Tetragonal SrLu2S2H4 from first principles

SrLu2S2H4 was derived from SrAc2S2H4 (I4/mmm; itself a constructed crystal) by replacing Ac by Lu.

Method
Structure relaxed by HSE06 in a DFT program. Relaxed separately: r2SCAN, PBEsol+D3(BJ)+SOC and the machine-learned potential SevenNet-0.

Computing times, on virtual CPUs of a shared AMD EPYC server
Method | k-points | One run
HSE06 | 6×6×6 | 43 s on 6 CPUs
r2SCAN | 6×6×6 | 31 s on 1 CPU
PBEsol+D3(BJ)+SOC | 6×6×6 | 42 s on 1 CPU
r2SCAN+D3(BJ)-ATM | 6×6×6 | 36 s on 1 CPU
SevenNet-0 | n/a | under 1 s on 1 CPU
One run is the wall time to compute the 9-atom cell from scratch, at fixed geometry with those k-points, plus any analysis of its bands, orbitals and charges, which differs between methods.

The formation energy's elemental references include the S8 molecule.

Structure
The crystal is tetragonal (I4/mmm). Its primitive cell in POSCAR format:
SrLu2S2H4
1.0
0 -3.7387 0
-3.7387 0 0
1.8693 -1.8693 -9.4211
H S Sr Lu
4 2 1 2
Direct
0.5804 0.9196 0.8393
0.4196 0.0804 0.1607
0.0804 0.4196 0.8393
0.9196 0.5804 0.1607
0.1963 0.8037 0.6074
0.8037 0.1963 0.3926
0 0 0
0.3444 0.6556 0.3112
0.6556 0.3444 0.6888

Sr has 8 H at 2.41 Å.

Properties
Property | HSE06 | r2SCAN | PBEsol+D3(BJ)+SOC | SevenNet-0
Band gap (eV) | 1.22 | 0.67 | 0.00 | n/a
Formation energy (eV/atom) | −1.225 | −1.280 | −1.275 | −1.162
Volume per atom (Å³) | 14.63 | 14.55 | 13.54 | 14.51
Bulk modulus (GPa) | n/a | n/a | 84 | 85
Harmonic-mean electron mass (m_e) | n/a | 0.707 | n/a | n/a
Harmonic-mean hole mass (m_e) | n/a | 0.52 | n/a | n/a
Shear modulus (GPa) | n/a | n/a | 63 | 41
Debye temperature from elasticity (K) | n/a | n/a | 418 | 343
Highest TO phonon at Γ (cm⁻¹) | 1133 | 1136 | 1123 | 1174

In HSE06 the gap is indirect.

Stability
At 0 K, HSE06 finds no imaginary vibration at the zone centre.